Relaxed structures from a DFT study of the gas-phase abstraction MoOCl3 + CH3 → MoOCl2 + CH3Cl

They can include metastable forms and fragments. Learned potentials proposed many of the starting structures.

The products' complex (1 C, 3 Cl, 3 H, 1 Mo and 1 O atoms, triplet), relaxed in ωB97X-D3(BJ):
9
pbc="F F F"
Mo 0.308 -0.441 1.738
Cl 1.235 -1.982 0.291
Cl -1.205 0.458 -0.166
Cl -1.631 -0.927 2.872
O 1.392 0.505 2.535
C -0.165 0.579 -1.618
H 0.57 1.373 -1.443
H -0.825 0.828 -2.456
H 0.321 -0.393 -1.753

The reactants' complex (1 C, 3 Cl, 3 H, 1 Mo and 1 O atoms, triplet), relaxed in ωB97X-D3(BJ):
9
pbc="F F F"
Mo 0.936 -0.507 0.115
Cl 0.429 0.025 2.263
Cl 2.605 -1.941 0.641
Cl -0.25 -2.003 -1.114
O 1.709 0.657 -0.738
C -1.274 0.884 -0.274
H -2.011 0.268 0.248
H -1.235 0.83 -1.365
H -0.91 1.787 0.223
